Relaxed structures from a DFT study of a free-standing (101) film of 7 cation layers cut from rutile (P42/mnm) SnO2; bare

They can include metastable forms, forms that only their symmetry keeps from distorting, and reference structures, such as a clean host or a free molecule. Many lattices were held, and may come from another functional. Learned potentials proposed many of the starting structures, and made any amorphous part.

A film (28 O and 14 Sn atoms), relaxed in r2SCAN+rVV10:
42
Lattice="4.7479 0 0 0 5.7259 0 0 0 31.6" pbc="T T F"
O 3.887 1.495 7
O 3.265 4.358 7
Sn 2.57 0.26 7.871
Sn 4.581 3.122 7.871
O 1.485 1.974 8.566
O 0.919 4.837 8.566
O 3.299 0.446 9.754
O 3.853 3.309 9.754
Sn 2.352 2.127 10.48
Sn 0.053 4.99 10.48
O 0.92 0.935 11.293
O 1.485 3.798 11.293
O 3.28 2.229 12.339
O 3.872 5.092 12.339
Sn 0.004 1.044 13.147
Sn 2.401 3.908 13.147
O 0.922 2.717 13.945
O 1.483 5.58 13.945
O 3.851 1.171 14.998
O 3.302 4.034 14.998
Sn 0.016 2.84 15.799
Sn 2.39 5.703 15.799
O 1.477 1.645 16.601
O 0.929 4.508 16.601
O 3.297 0.1 17.653
O 3.857 2.963 17.653
Sn 2.379 1.772 18.452
Sn 0.028 4.635 18.452
O 0.908 0.588 19.26
O 1.499 3.451 19.26
O 3.296 1.882 20.306
O 3.86 4.745 20.306
Sn 4.728 0.69 21.119
Sn 2.429 3.553 21.119
O 0.928 2.37 21.845
O 1.481 5.233 21.845
O 3.861 0.841 23.033
O 3.296 3.705 23.033
Sn 0.199 2.556 23.729
Sn 2.21 5.419 23.728
O 1.516 1.321 24.599
O 0.894 4.183 24.6
